Relaxed surfaces of ZnNi9O10 (P-1)

Miller indices refer to the conventional cell with roughly a = 5.2 Å, b = 6.0 Å, c = 6.7 Å, alpha = 102.9°, beta = 97.5°, gamma = 106.8°. A slab's termination, or an adsorbate's site, needn't be the most stable one. Unless it was free, the lattice is the bulk crystal's, which may come from another functional.

A (001) slab (18 Ni, 20 O and 2 Zn atoms, net moment 4 μB), relaxed in r2SCAN with the first 29 atoms held:
40
Lattice="5.1174 0 0 -1.7067 5.6452 0 0 0 26.5668" pbc="T T F"
O 0.296 4.675 5.884
Ni 2.653 0.692 6.445
Ni 1.798 3.704 6.453
O 3.312 2.499 6.986
O 2.608 5.435 7.099
Ni -0.815 4.37 7.486
Ni -0.046 1.55 7.653
O 1.672 0.553 8.245
O 0.84 3.302 8.242
Ni 2.559 2.317 8.875
Ni 1.7 5.143 8.881
O 4.262 1.297 9.509
O 3.42 4.118 9.489
Ni 0.846 0.271 10.131
Ni 0 3.09 10.136
O 1.701 2.054 10.758
O 0.836 4.9 10.758
Ni 3.412 1.043 11.396
Zn 2.558 3.865 11.396
O 0.004 0.032 12.033
O -0.837 2.831 12.033
Ni 0.859 1.815 12.661
Ni 0 4.641 12.656
O 2.562 0.789 13.282
O 1.697 3.612 13.303
Ni 3.417 2.588 13.911
Ni 2.558 5.413 13.917
O 0.001 1.56 14.55
O -0.854 4.391 14.535
Ni 1.706 0.537 15.182
Ni 0.835 3.362 15.159
O 2.593 2.307 15.75
O 1.718 5.205 15.84
Ni 4.29 1.324 16.376
Ni 3.331 4.095 16.559
O -0.108 3.09 16.928
O 0.96 0.366 17.119
Ni 0.749 4.756 17.607
Zn 1.566 2.1 17.695
O 2.237 3.764 18.203

A (001) slab with OH added as an adsorbate (1 H, 18 Ni, 21 O and 2 Zn atoms, net moment 5 μB), relaxed in r2SCAN with the first 29 atoms held:
42
Lattice="5.1174 0 0 -1.7067 5.6452 0 0 0 26.5668" pbc="T T F"
O 2.241 3.764 5.866
Zn 1.57 2.098 6.371
Ni 0.752 4.758 6.46
O 0.963 0.365 6.954
O -0.105 3.088 7.134
Ni 3.336 4.097 7.509
Ni 4.293 1.324 7.69
O 1.719 5.206 8.228
O 2.596 2.306 8.317
Ni 1.706 0.538 8.899
Ni 0.848 3.363 8.893
O 0.001 1.56 9.517
O -0.854 4.391 9.532
Ni 3.417 2.588 10.156
Ni 2.558 5.413 10.15
O 2.562 0.789 10.785
O 1.697 3.612 10.764
Ni 0.859 1.815 11.406
Ni 0 4.641 11.411
O 0.004 0.032 12.033
O -0.837 2.831 12.033
Ni 3.412 1.043 12.671
Zn 2.558 3.865 12.671
O 1.701 2.054 13.309
O 0.836 4.9 13.309
Ni 0.846 0.271 13.936
Ni 0 3.09 13.931
O 4.262 1.297 14.557
O 3.42 4.118 14.578
Ni 2.56 2.324 15.179
Ni 1.704 5.138 15.166
O 1.687 0.52 15.78
O 0.837 3.337 15.808
Ni -0.001 1.547 16.462
Ni -0.816 4.374 16.574
O 3.358 2.497 17.027
O 2.492 5.449 16.999
Ni 2.654 0.737 17.598
Ni 1.742 3.631 17.639
O 0.274 4.781 18.148
O 1.138 1.765 18.168
H 0.717 1.458 18.977

A (001) slab with OH added as an adsorbate (1 H, 18 Ni, 21 O and 2 Zn atoms, net moment 3 μB), relaxed in r2SCAN with the first 29 atoms held:
42
Lattice="5.1174 0 0 -1.7067 5.6452 0 0 0 26.5668" pbc="T T F"
O 0.296 4.675 5.884
Ni 2.653 0.692 6.445
Ni 1.798 3.704 6.453
O 3.312 2.499 6.986
O 2.608 5.435 7.099
Ni -0.815 4.37 7.486
Ni -0.046 1.55 7.653
O 1.672 0.553 8.245
O 0.84 3.302 8.242
Ni 2.559 2.317 8.875
Ni 1.7 5.143 8.881
O 4.262 1.297 9.509
O 3.42 4.118 9.489
Ni 0.846 0.271 10.131
Ni 0 3.09 10.136
O 1.701 2.054 10.758
O 0.836 4.9 10.758
Ni 3.412 1.043 11.396
Zn 2.558 3.865 11.396
O 0.004 0.032 12.033
O -0.837 2.831 12.033
Ni 0.859 1.815 12.661
Ni 0 4.641 12.656
O 2.562 0.789 13.282
O 1.697 3.612 13.303
Ni 3.417 2.588 13.911
Ni 2.558 5.413 13.917
O 0.001 1.56 14.55
O -0.854 4.391 14.535
Ni 1.706 0.54 15.161
Ni 0.845 3.357 15.151
O 2.604 2.316 15.762
O 1.718 5.17 15.761
Ni 4.276 1.286 16.448
Ni 3.354 4.118 16.521
O 0.95 0.292 17.047
O -0.022 3.208 16.972
Ni 0.767 4.809 17.584
Zn 1.676 2.074 17.683
O 3.253 0.801 18.172
O 2.2 3.859 18.159
H 3.843 0.639 18.917

A (001) slab (18 Ni, 20 O and 2 Zn atoms, net moment 4 μB), relaxed in HSE06+D4 with the first 29 atoms held:
40
Lattice="5.1174 0 0 -1.7067 5.6452 0 0 0 26.5668" pbc="T T F"
O 2.241 3.764 5.866
Zn 1.57 2.098 6.371
Ni 0.752 4.758 6.46
O 0.963 0.365 6.954
O -0.105 3.088 7.134
Ni 3.336 4.097 7.509
Ni 4.293 1.324 7.69
O 1.719 5.206 8.228
O 2.596 2.306 8.317
Ni 1.706 0.538 8.899
Ni 0.848 3.363 8.893
O 0.001 1.56 9.517
O -0.854 4.391 9.532
Ni 3.417 2.588 10.156
Ni 2.558 5.413 10.15
O 2.562 0.789 10.785
O 1.697 3.612 10.764
Ni 0.859 1.815 11.406
Ni 0 4.641 11.411
O 0.004 0.032 12.033
O -0.837 2.831 12.033
Ni 3.412 1.043 12.671
Zn 2.558 3.865 12.671
O 1.701 2.054 13.309
O 0.836 4.9 13.309
Ni 0.846 0.271 13.936
Ni 0 3.09 13.931
O 4.262 1.297 14.557
O 3.42 4.118 14.578
Ni 2.554 2.327 15.194
Ni 1.711 5.137 15.162
O 1.694 0.561 15.825
O 0.852 3.302 15.836
Ni -0.043 1.546 16.407
Ni -0.806 4.378 16.606
O 2.605 5.441 16.969
O 3.293 2.499 17.115
Ni 2.672 0.688 17.639
Ni 1.806 3.724 17.633
O 0.305 4.681 18.227

A (001) slab with OH added as an adsorbate (1 H, 18 Ni, 21 O and 2 Zn atoms, net moment 5 μB), relaxed in HSE06+D4 with the first 29 atoms held:
42
Lattice="5.1174 0 0 -1.7067 5.6452 0 0 0 26.5668" pbc="T T F"
O 2.241 3.764 5.866
Zn 1.57 2.098 6.371
Ni 0.752 4.758 6.46
O 0.963 0.365 6.954
O -0.105 3.088 7.134
Ni 3.336 4.097 7.509
Ni 4.293 1.324 7.69
O 1.719 5.206 8.228
O 2.596 2.306 8.317
Ni 1.706 0.538 8.899
Ni 0.848 3.363 8.893
O 0.001 1.56 9.517
O -0.854 4.391 9.532
Ni 3.417 2.588 10.156
Ni 2.558 5.413 10.15
O 2.562 0.789 10.785
O 1.697 3.612 10.764
Ni 0.859 1.815 11.406
Ni 0 4.641 11.411
O 0.004 0.032 12.033
O -0.837 2.831 12.033
Ni 3.412 1.043 12.671
Zn 2.558 3.865 12.671
O 1.701 2.054 13.309
O 0.836 4.9 13.309
Ni 0.846 0.271 13.936
Ni 0 3.09 13.931
O 4.262 1.297 14.557
O 3.42 4.118 14.578
Ni 2.563 2.324 15.168
Ni 1.706 5.141 15.154
O 1.694 0.525 15.79
O 0.843 3.335 15.807
Ni 0.001 1.549 16.452
Ni -0.815 4.378 16.541
O 3.36 2.485 17.036
O 2.477 5.462 17.008
Ni 2.649 0.744 17.577
Ni 1.751 3.633 17.638
O 1.155 1.757 18.174
O 0.287 4.815 18.154
H 0.737 1.423 18.969
